Relaxed point defects in S5Se3Be8 (P-4)

Each is one defect in a periodic cell, named by the atoms that it adds and removes. Nearby atoms may have rearranged, and its site needn't be the most stable one. Unless it was free, the lattice is the bulk crystal's, which may come from another functional.

Be in place of one Se atom (Be33S20Se11, charge +2), relaxed in r2SCAN:
64
Lattice="-9.9578 0 0 0 -9.9578 0 -4.9789 -4.9789 9.9514" pbc="T T T"
S -9.958 -9.951 0.01
S -4.975 -9.942 0.016
S -7.459 -7.45 0.007
S -2.503 -7.453 0.017
S -9.951 -4.963 0.009
S -4.969 -4.964 0.019
S -7.447 -2.484 0.024
S -2.486 -2.477 0.024
Be -8.666 -8.736 1.122
Be -1.366 -6.083 1.131
Be -6.192 -1.256 1.146
Be -3.71 -8.73 1.227
Be -6.266 -6.17 1.208
Be -8.655 -3.78 1.227
Be -3.686 -3.753 1.212
Be -1.296 -1.198 1.209
S -7.5 -9.901 2.526
S -2.504 -9.948 2.462
Se -9.95 -7.47 2.472
Se -5.017 -7.443 2.516
S -7.458 -5.009 2.509
S -2.487 -4.968 2.479
Se -9.957 -2.492 2.468
Se -4.982 -2.477 2.493
Be -8.706 -11.198 3.725
Be -3.746 -11.083 3.737
Be -11.293 -8.784 3.711
Be -3.719 -6.135 3.73
Be -11.183 -3.827 3.733
Be -6.242 -3.807 3.735
Be -6.233 -8.741 3.779
Be -8.672 -6.162 3.757
Be -8.567 -8.57 3.874
S -9.919 -9.897 4.944
Se -12.433 -12.427 4.98
Se -7.458 -12.438 5.004
S -5.008 -9.905 5.005
Se -12.439 -7.447 4.994
S -9.91 -5.011 4.991
S -4.973 -4.968 4.985
Be -8.771 -8.666 6.247
Be -3.805 -8.689 6.238
Be -11.104 -6.212 6.249
Be -8.79 -3.72 6.236
Be -11.178 -11.269 6.336
Be -6.133 -11.185 6.254
Be -3.799 -3.697 6.264
Be -5.915 -6.015 6.45
S -9.935 -12.439 7.51
S -4.977 -12.428 7.51
Se -12.437 -9.932 7.508
Se -7.457 -9.899 7.471
S -4.961 -7.46 7.514
S -9.917 -7.444 7.477
Se -12.433 -4.966 7.507
Se -7.472 -4.985 7.496
Be -11.161 -13.632 8.766
Be -6.18 -13.618 8.769
Be -13.727 -11.239 8.761
Be -8.747 -11.213 8.761
Be -11.127 -8.657 8.759
Be -6.194 -8.632 8.779
Be -13.695 -6.253 8.784
Be -8.737 -6.273 8.781

Be in place of one Se atom (Be33S20Se11, charge +4), loosely relaxed in r2SCAN:
64
Lattice="-9.9578 0 0 0 -9.9578 0 -4.9789 -4.9789 9.9514" pbc="T T T"
S -7.448 -7.459 0.006
S -9.898 -0.013 0.015
S -2.409 -7.475 0.132
Be -1.472 -5.792 0.822
Be -8.365 -9.007 0.948
Be -6.257 -6.145 1.146
Be -3.711 -3.723 1.124
Be -3.774 -8.886 1.15
Be -8.628 -3.727 1.199
Be -1.222 -1.253 1.165
Be -6.244 -1.249 1.192
Be -2.743 -7.244 2.347
S -2.453 -9.951 2.428
S -7.437 -4.977 2.437
S -7.432 -9.962 2.47
Se -4.972 -7.462 2.463
S -2.442 -5.039 2.462
Se -9.934 -2.498 2.461
Se -4.934 -2.499 2.457
Be -3.73 -11.168 3.75
Be -8.681 -11.149 3.707
Be -6.208 -3.777 3.714
Be -6.206 -8.856 3.767
Be -3.847 -6.05 3.839
Be -11.108 -3.786 3.769
Be -11.41 -9.161 3.998
Be -8.398 -5.865 3.973
Se -12.354 -7.439 4.86
Se -7.437 -12.434 4.979
S -9.899 -9.989 4.995
S -4.943 -9.977 4.979
Se -7.454 -7.492 4.964
S -9.894 -4.961 4.995
S -5.001 -4.935 5.021
Se -12.405 -2.506 4.978
Be -6.115 -11.223 6.247
Be -3.819 -8.75 6.238
Be -11.081 -11.243 6.267
Be -8.783 -8.701 6.269
Be -11.015 -6.197 6.26
Be -6.127 -6.228 6.27
Be -8.729 -3.688 6.277
Be -3.779 -3.713 6.26
S -9.911 -12.451 7.53
S -4.948 -12.447 7.508
Se -12.408 -9.952 7.472
Se -7.431 -9.962 7.505
S -9.927 -7.469 7.493
S -4.925 -7.46 7.458
Se -12.407 -4.994 7.469
Se -7.429 -4.964 7.533
Be -6.063 -13.693 8.738
Be -11.137 -13.648 8.724
Be -13.695 -11.259 8.707
Be -8.779 -11.186 8.728
Be -11.155 -8.646 8.735
Be -6.146 -8.626 8.701
Be -13.667 -6.303 8.722
Be -8.712 -6.285 8.741
S -14.852 -9.918 9.911
S -9.941 -9.945 9.945
S -12.415 -7.473 9.949
S -7.423 -7.474 9.942
S -9.964 -5.014 9.928

Be in place of one Se atom (Be33S20Se11, charge -2), loosely relaxed in r2SCAN:
64
Lattice="-9.9578 0 0 0 -9.9578 0 -4.9789 -4.9789 9.9514" pbc="T T T"
S -4.986 -5.004 0.002
Be -8.68 -8.789 1.211
Be -3.774 -8.735 1.246
Be -6.284 -6.204 1.241
Be -1.292 -6.241 1.164
Be -8.657 -3.779 1.161
Be -3.707 -3.773 1.176
Be -6.324 -1.18 1.208
Be -1.332 -1.215 1.175
S -7.519 -9.971 2.419
S -7.494 -4.957 2.42
S -2.497 -4.995 2.399
Se -9.992 -2.507 2.416
S -2.52 -9.949 2.458
Se -9.952 -7.459 2.453
Se -4.993 -2.47 2.458
Se -5.078 -7.477 2.563
Be -8.704 -11.118 3.638
Be -3.809 -11.04 3.734
Be -11.185 -8.8 3.7
Be -3.734 -6.148 3.66
Be -6.239 -3.851 3.699
Be -11.272 -3.797 3.676
Be -8.675 -6.115 3.774
Be -6.42 -8.233 4.742
S -9.946 -9.998 4.937
S -10.053 -4.926 4.918
S -4.884 -4.93 4.941
Se -2.523 -12.387 4.953
Se -2.49 -7.487 4.964
Se -7.473 -2.505 4.953
S -5.043 -9.903 5.078
Be -7.746 -6.985 5.349
Be -8.608 -8.75 6.023
Be -5.9 -6.429 5.984
Be -11.09 -11.215 6.201
Be -11.1 -6.242 6.198
Be -8.823 -3.771 6.163
Be -3.788 -3.714 6.213
Be -6.156 -11.228 6.264
Be -3.795 -8.731 6.273
Se -7.474 -5.139 7.309
S -9.934 -7.52 7.426
S -9.95 -12.48 7.474
S -4.993 -12.497 7.497
Se -12.416 -9.999 7.501
Se -7.49 -10.014 7.518
S -4.897 -7.483 7.545
Se -12.435 -4.985 7.482
Be -11.164 -13.655 8.748
Be -6.222 -13.747 8.683
Be -11.135 -8.678 8.725
Be -6.184 -8.688 8.717
Be -8.77 -6.311 8.682
Be -13.728 -11.288 8.751
Be -8.757 -11.292 8.762
Be -13.703 -6.282 8.77
S -12.45 -12.471 9.949
S -7.51 -12.529 9.934
S -4.981 -9.986 9.923
S -12.419 -7.475 9.932
S -7.486 -7.483 9.916
S -9.96 -4.993 9.933
S -5.017 -5.003 9.924

Be in place of one Se atom (Be33S20Se11, charge -4), loosely relaxed in r2SCAN:
64
Lattice="-9.9578 0 0 0 -9.9578 0 -4.9789 -4.9789 9.9514" pbc="T T T"
S -7.464 -7.496 0.015
S -2.428 -7.486 0.02
S -9.951 -5.035 0.033
S -4.943 -4.975 0.013
Be -8.651 -8.797 1.233
Be -3.663 -8.738 1.188
Be -6.261 -6.179 1.209
Be -8.643 -3.761 1.152
Be -3.672 -3.732 1.218
Be -6.222 -1.232 1.2
Be -1.288 -1.21 1.193
Be -1.176 -6.265 1.306
S -7.472 -4.929 2.32
S -7.419 -9.995 2.414
Se -4.951 -7.486 2.442
S -2.47 -9.951 2.456
S -2.448 -4.998 2.454
Se -9.942 -2.483 2.467
Se -4.951 -2.476 2.457
Se -9.791 -7.538 2.628
Be -3.769 -11.091 3.686
Be -8.68 -11.046 3.734
Be -11.171 -8.83 3.735
Be -3.727 -6.143 3.705
Be -11.236 -3.791 3.739
Be -6.354 -8.702 3.826
Be -6.686 -4.239 4.129
Be -8.289 -5.626 4.153
Be -7.884 -7.621 4.633
Se -7.466 -12.351 5.012
S -10.026 -10.036 5.015
S -4.965 -9.924 4.977
Se -12.431 -7.483 4.988
S -4.952 -5.038 4.965
S -10.035 -4.87 5.02
Se -2.552 -2.494 4.976
Be -6.847 -5.98 5.408
Be -8.801 -8.639 6.098
Be -11.139 -11.261 6.242
Be -6.136 -11.127 6.233
Be -11.075 -6.241 6.227
Be -3.863 -3.784 6.21
Be -8.763 -3.719 6.215
Be -3.843 -8.699 6.271
S -4.988 -12.46 7.492
S -9.95 -12.44 7.545
Se -12.433 -9.992 7.51
Se -7.48 -9.922 7.493
S -9.978 -7.488 7.54
S -4.957 -7.539 7.546
Se -12.454 -4.991 7.495
Se -7.473 -5.026 7.454
Be -6.204 -13.697 8.726
Be -6.147 -8.687 8.743
Be -13.748 -6.337 8.724
Be -8.746 -6.272 8.728
Be -11.167 -13.65 8.76
Be -13.723 -11.277 8.77
Be -8.703 -11.223 8.771
Be -11.16 -8.659 8.775
S -9.942 -14.927 9.935
S -12.433 -7.462 9.942
S -7.436 -7.476 9.942
S -14.929 -5.004 9.94

Be in place of one Se atom (Be33S20Se11, charge +3, atomic moments summing to 0.4 μB), relaxed in r2SCAN:
64
Lattice="-9.9578 0 0 0 -9.9578 0 -4.9789 -4.9789 9.9514" pbc="T T T"
S -9.95 -9.942 0.015
S -4.962 -9.94 0.017
S -2.49 -7.452 0.017
S -7.453 -7.447 0
S -9.952 -4.955 0.012
S -4.969 -4.963 0.025
S -7.453 -2.476 0.019
S -2.481 -2.471 0.033
Be -8.65 -8.725 1.099
Be -1.395 -6.051 1.1
Be -6.149 -1.297 1.104
Be -3.688 -8.728 1.217
Be -6.272 -6.173 1.19
Be -3.682 -3.751 1.211
Be -8.661 -3.749 1.205
Be -1.29 -1.186 1.209
S -7.492 -9.913 2.527
S -2.491 -9.937 2.468
Se -9.926 -7.458 2.49
Se -5.002 -7.434 2.502
S -7.445 -4.965 2.479
S -2.486 -4.964 2.482
Se -9.96 -2.484 2.469
Se -4.97 -2.476 2.497
Be -6.045 -8.912 3.629
Be -8.843 -5.915 3.589
Be -8.695 -11.232 3.736
Be -3.715 -11.096 3.731
Be -11.309 -8.768 3.725
Be -3.712 -6.129 3.739
Be -11.205 -3.801 3.729
Be -6.229 -3.794 3.744
Be -8.638 -8.689 3.798
S -9.917 -9.898 4.948
Se -12.434 -12.427 4.985
Se -7.45 -12.442 5.013
S -4.974 -9.933 5.017
Se -12.443 -7.443 5.002
S -9.937 -4.972 5.009
S -4.971 -4.968 4.984
Be -3.796 -8.682 6.25
Be -6.13 -11.201 6.258
Be -11.122 -6.213 6.254
Be -8.78 -3.707 6.252
Be -3.801 -3.696 6.263
Be -11.215 -11.311 6.379
Be -8.928 -8.815 6.431
Be -5.876 -5.978 6.488
S -9.929 -12.44 7.524
S -4.975 -12.431 7.511
Se -12.441 -9.934 7.518
Se -7.442 -9.913 7.492
S -4.957 -7.458 7.518
S -9.944 -7.435 7.509
Se -12.435 -4.961 7.507
Se -7.47 -4.986 7.497
Be -11.156 -13.64 8.768
Be -6.174 -13.616 8.769
Be -13.735 -11.239 8.764
Be -8.75 -11.221 8.779
Be -11.148 -8.663 8.782
Be -6.191 -8.616 8.789
Be -8.721 -6.271 8.793
Be -13.694 -6.244 8.782

Be in place of one Se atom (Be33S20Se11, charge -1, atomic moments summing to 0.5 μB), loosely relaxed in r2SCAN:
64
Lattice="-9.9578 0 0 0 -9.9578 0 -4.9789 -4.9789 9.9514" pbc="T T T"
S -7.479 -7.491 0.003
S -4.995 -5.01 0.011
S -7.465 -2.498 0.037
Be -1.296 -6.237 1.148
Be -8.677 -8.791 1.21
Be -3.744 -8.762 1.211
Be -6.309 -6.19 1.232
Be -8.681 -3.791 1.205
Be -3.709 -3.774 1.175
Be -6.319 -1.169 1.239
Be -1.329 -1.22 1.173
S -2.523 -9.962 2.448
Se -9.979 -7.486 2.444
S -2.48 -4.986 2.393
Se -9.988 -2.49 2.441
S -7.493 -9.918 2.468
Se -5.024 -7.447 2.526
S -7.514 -5.003 2.476
Se -4.996 -2.484 2.461
Be -8.699 -11.091 3.66
Be -3.792 -11.069 3.723
Be -11.216 -8.812 3.695
Be -3.689 -6.118 3.662
Be -11.253 -3.801 3.683
Be -6.248 -3.843 3.702
Be -8.761 -6.215 3.795
Be -6.121 -8.176 4.384
S -9.965 -9.966 4.947
S -10.048 -4.962 4.938
S -4.877 -4.935 4.933
Se -2.512 -12.404 4.96
S -5.009 -9.901 5.042
Se -2.492 -7.482 4.968
Se -7.481 -2.499 4.955
Be -7.617 -7.047 5.379
Be -5.766 -6.482 5.99
Be -8.844 -8.62 6.118
Be -11.088 -11.22 6.209
Be -6.182 -11.189 6.24
Be -11.142 -6.23 6.23
Be -8.818 -3.782 6.163
Be -3.801 -3.7 6.226
Be -3.768 -8.753 6.278
Se -7.479 -5.219 7.249
S -9.943 -12.488 7.469
S -5.019 -12.473 7.482
Se -12.421 -10.018 7.512
Se -7.519 -9.933 7.463
S -10.033 -7.505 7.501
Se -12.458 -4.969 7.5
S -4.872 -7.51 7.556
Be -6.213 -13.752 8.661
Be -8.76 -11.267 8.728
Be -6.199 -8.684 8.722
Be -8.784 -6.321 8.693
Be -11.164 -13.648 8.754
Be -13.746 -11.29 8.755
Be -11.189 -8.688 8.78
Be -13.7 -6.284 8.791
S -7.508 -12.523 9.899
S -4.993 -9.984 9.929
S -7.489 -7.483 9.92
S -9.962 -4.993 9.935
S -5.018 -5.004 9.921

Be in place of one Se atom (Be33S20Se11, charge -3, atomic moments summing to 0.5 μB), loosely relaxed in r2SCAN:
64
Lattice="-9.9578 0 0 0 -9.9578 0 -4.9789 -4.9789 9.9514" pbc="T T T"
S -7.467 -7.505 0.016
S -2.441 -7.493 0.047
S -9.951 -5.029 0.032
S -4.948 -4.984 0.013
S -2.47 -2.499 -0.001
Be -8.642 -3.755 1.134
Be -8.655 -8.803 1.229
Be -3.693 -8.746 1.217
Be -6.268 -6.192 1.203
Be -3.677 -3.747 1.221
Be -6.215 -1.252 1.189
Be -1.297 -1.207 1.19
Be -1.183 -6.249 1.311
S -7.461 -4.916 2.311
S -7.438 -10.027 2.414
Se -9.96 -2.498 2.447
S -2.483 -9.958 2.464
Se -5.016 -7.5 2.496
S -2.462 -5.01 2.463
Se -4.957 -2.487 2.47
Se -9.787 -7.548 2.645
Be -8.704 -11.091 3.709
Be -3.767 -11.1 3.697
Be -11.187 -8.84 3.734
Be -3.738 -6.158 3.714
Be -11.244 -3.801 3.732
Be -6.423 -8.837 3.862
Be -8.264 -5.509 4.131
Be -6.614 -4.14 4.067
Be -7.931 -7.521 4.533
Se -2.537 -12.446 4.984
Se -7.474 -12.331 5.022
S -10.008 -10.043 4.998
S -4.982 -9.934 4.994
Se -12.436 -7.49 4.984
S -4.947 -5.019 4.968
S -10.027 -4.869 5.022
Be -6.851 -5.815 5.463
Be -8.689 -8.76 6.053
Be -11.087 -6.238 6.224
Be -3.845 -3.779 6.222
Be -8.777 -3.691 6.224
Be -11.137 -11.254 6.26
Be -6.12 -11.157 6.254
Be -3.846 -8.689 6.28
S -4.975 -12.466 7.503
Se -12.442 -9.984 7.509
Se -7.459 -9.945 7.507
S -9.919 -7.504 7.464
S -4.97 -7.524 7.544
Se -12.44 -4.991 7.496
Se -7.487 -4.996 7.461
S -9.956 -12.435 7.556
Be -6.192 -13.69 8.738
Be -11.131 -8.671 8.738
Be -13.744 -6.33 8.718
Be -8.741 -6.289 8.719
Be -11.162 -13.66 8.771
Be -13.719 -11.276 8.779
Be -8.71 -11.237 8.79
Be -6.144 -8.675 8.758
S -12.413 -7.464 9.915
S -14.928 -5.001 9.947
S -9.935 -4.989 9.943
